Relaxed surfaces of BaNaNb2O6 (Fm-3m)

Miller indices refer to the conventional cell with roughly a = 8.1 Å. A slab's termination, or an adsorbate's site, needn't be the most stable one. Unless it was free, the lattice is the bulk crystal's, which may come from another functional.

A (100) slab (3 Ba, 3 Na, 6 Nb and 18 O atoms), relaxed in r2SCAN with the first 10 atoms held:
30
Lattice="5.6971 0 0 0 5.6971 0 0 0 25.8712" pbc="T T F"
Na 0 0 11.928
O 2.849 0 11.928
O 0 2.849 11.928
Ba 2.849 2.849 11.928
Nb 2.849 0 13.943
O 1.424 1.424 13.943
O 4.273 1.424 13.943
Nb 0 2.849 13.943
O 1.424 4.273 13.943
O 4.273 4.273 13.943
Ba 0 0 7.902
O 2.849 0 7.96
O 0 2.849 7.96
Na 2.849 2.849 8.326
Nb 2.849 0 9.857
O 1.419 1.419 9.906
O 4.278 1.419 9.906
Nb 0 2.849 9.857
O 1.419 4.278 9.906
O 4.278 4.278 9.906
Ba 0 0 15.975
O 2.849 0 15.999
O 0 2.849 15.999
Na 2.849 2.849 16.261
Nb 2.849 0 17.895
Nb 0 2.849 17.895
O 1.424 1.424 18.002
O 4.273 1.424 18.002
O 1.424 4.273 18.002
O 4.273 4.273 18.002

A (211) slab (7 Ba, 7 Na, 14 Nb and 42 O atoms), relaxed in r2SCAN with the first 26 atoms held:
70
Lattice="5.6971 0 0 0 13.955 0 0 0 27.3123" pbc="T T F"
Ba 0 0 12.012
O 2.849 0 12.012
Nb 0 3.489 12.012
Na 0 6.978 12.012
O 2.849 6.978 12.012
Nb 0 10.466 12.012
O 1.424 4.652 12.834
O 4.273 4.652 12.834
O 1.424 11.629 12.834
O 4.273 11.629 12.834
O 0 2.326 13.656
Na 2.849 2.326 13.656
Nb 2.849 5.815 13.656
O 0 9.303 13.656
Ba 2.849 9.303 13.656
Nb 2.849 12.792 13.656
O 1.424 0 14.478
O 4.273 0 14.478
O 1.424 6.978 14.478
O 4.273 6.978 14.478
Nb 0 1.163 15.301
Ba 0 4.652 15.301
O 2.849 4.652 15.301
Nb 0 8.14 15.301
Na 0 11.629 15.301
O 2.849 11.629 15.301
O 5.522 4.893 7.43
O 0.033 11.925 7.416
Na 5.002 2.727 8.048
Ba 5.676 9.522 8.517
O 2.846 9.522 8.836
O 2.897 2.523 8.862
Nb 5.679 5.916 8.879
Nb 0.093 12.95 8.886
O 4.433 0.201 9.338
O 1.476 7.03 9.252
O 4.253 7.067 9.321
O 1.675 13.811 9.39
O 5.647 11.64 10.241
Nb 2.865 1.322 10.251
O 5.686 4.732 10.35
Nb 2.842 8.315 10.254
Ba 2.828 4.693 10.447
Na 2.864 11.62 10.644
O 1.388 9.297 11.136
O 1.41 2.3 11.155
O 4.246 2.343 11.22
O 4.276 9.31 11.155
O 4.246 2.309 16.093
O 1.41 2.352 16.158
O 1.388 9.309 16.177
O 4.276 9.297 16.157
Na 2.864 6.987 16.668
Ba 2.828 13.914 16.865
O 5.686 13.875 16.962
Nb 2.865 3.329 17.061
O 5.647 6.966 17.071
Nb 2.842 10.292 17.059
O 1.675 4.795 17.922
O 4.433 4.45 17.974
O 4.253 11.54 17.991
O 1.476 11.577 18.06
Nb 0.093 5.656 18.426
Nb 5.679 12.691 18.433
O 2.897 2.128 18.451
O 2.846 9.085 18.476
Ba 5.676 9.085 18.796
Na 5.002 1.925 19.264
O 0.033 6.681 19.896
O 5.522 13.714 19.882

A (110) slab (4 Ba, 4 Na, 8 Nb and 24 O atoms), relaxed in r2SCAN:
40
Lattice="5.6971 0 0 0 8.057 0 0 0 27.1942" pbc="T T F"
O 4.128 1.903 8.235
O 1.569 6.154 8.235
Ba 2.849 4.028 9.147
O 0 4.028 9.191
Na 2.849 0 9.274
O 0 0 9.44
Nb 5.481 1.995 9.443
Nb 0.216 6.062 9.443
O 1.608 2.004 10.492
O 4.089 6.053 10.492
O 4.469 2.128 10.993
O 1.228 5.929 10.993
O 2.849 0 12.141
Ba 0 0 12.239
Nb 2.76 2.025 12.177
O 2.849 4.028 12.159
Nb 2.937 6.032 12.177
Na 0 4.028 12.294
O 1.233 2.067 13.441
O 4.465 5.99 13.441
O 4.081 1.962 13.753
O 1.616 6.095 13.753
Na 2.849 0 14.9
O 0 0 15.035
Nb 5.609 2.003 15.017
Ba 2.849 4.028 14.956
Nb 0.088 6.054 15.017
O 0 4.028 15.054
O 1.621 1.901 16.201
O 4.076 6.156 16.201
O 4.457 2.024 16.702
O 1.24 6.033 16.702
Nb 2.633 2.034 17.751
O 2.849 4.028 17.754
Nb 3.064 6.023 17.751
Na 0 4.028 17.92
Ba 0 0 18.047
O 2.849 0 18.004
O 1.279 2.126 18.96
O 4.418 5.931 18.96

A (210) slab (6 Ba, 6 Na, 12 Nb and 36 O atoms), relaxed in r2SCAN with the first 20 atoms held:
60
Lattice="8.057 0 0 -4.0285 9.0079 0 0 0 25.7087" pbc="T T F"
O 0 0.901 11.503
Nb 2.014 0.901 11.503
O 4.028 0.901 11.503
Nb 6.043 0.901 11.503
O -2.014 5.405 11.503
O 2.014 5.405 11.503
O 2.014 2.702 12.404
O 6.043 2.702 12.404
Ba 0 7.206 12.404
Na 4.028 7.206 12.404
O 2.014 0 13.305
O 6.043 0 13.305
Nb -2.014 4.504 13.305
O 0 4.504 13.305
Nb 2.014 4.504 13.305
O 4.028 4.504 13.305
Ba 0 1.802 14.206
Na 4.028 1.802 14.206
O -2.014 6.306 14.206
O 2.014 6.306 14.206
O 0 2.509 7.691
O 4.028 2.611 7.743
Nb 2.014 2.835 8.051
Nb 6.043 2.835 8.051
O -1.92 7.505 8.113
O 1.92 7.505 8.113
O -1.983 4.527 8.724
O 1.983 4.527 8.724
Ba 4.028 8.932 8.715
Na 0 8.771 8.788
O 2.035 1.733 9.6
O 6.022 1.733 9.6
Nb -1.986 6.438 9.582
Nb 1.986 6.438 9.582
O 4.028 6.324 9.662
O 0 6.295 9.801
Ba 4.028 3.717 10.681
O -2.047 8.091 10.69
O 2.047 8.091 10.69
Na 0 4.006 10.814
O 2.086 3.552 15.105
O 5.971 3.552 15.105
Nb -2.004 7.994 15.14
Nb 2.004 7.994 15.14
O 4.028 8.037 15.144
O 0 8.231 15.095
O 1.946 0.765 16.327
O 6.111 0.765 16.327
Ba 4.028 5.452 16.464
O 4.028 2.468 16.844
O 0 2.614 16.805
Nb 2.015 2.733 16.803
Nb 6.042 2.733 16.803
O -1.911 7.164 16.864
O 1.911 7.164 16.864
Na 0 0.03 17.256
Na 0 5.177 17.29
Ba 0 8.802 17.666
O 2.045 4.077 18.01
O 6.012 4.077 18.01
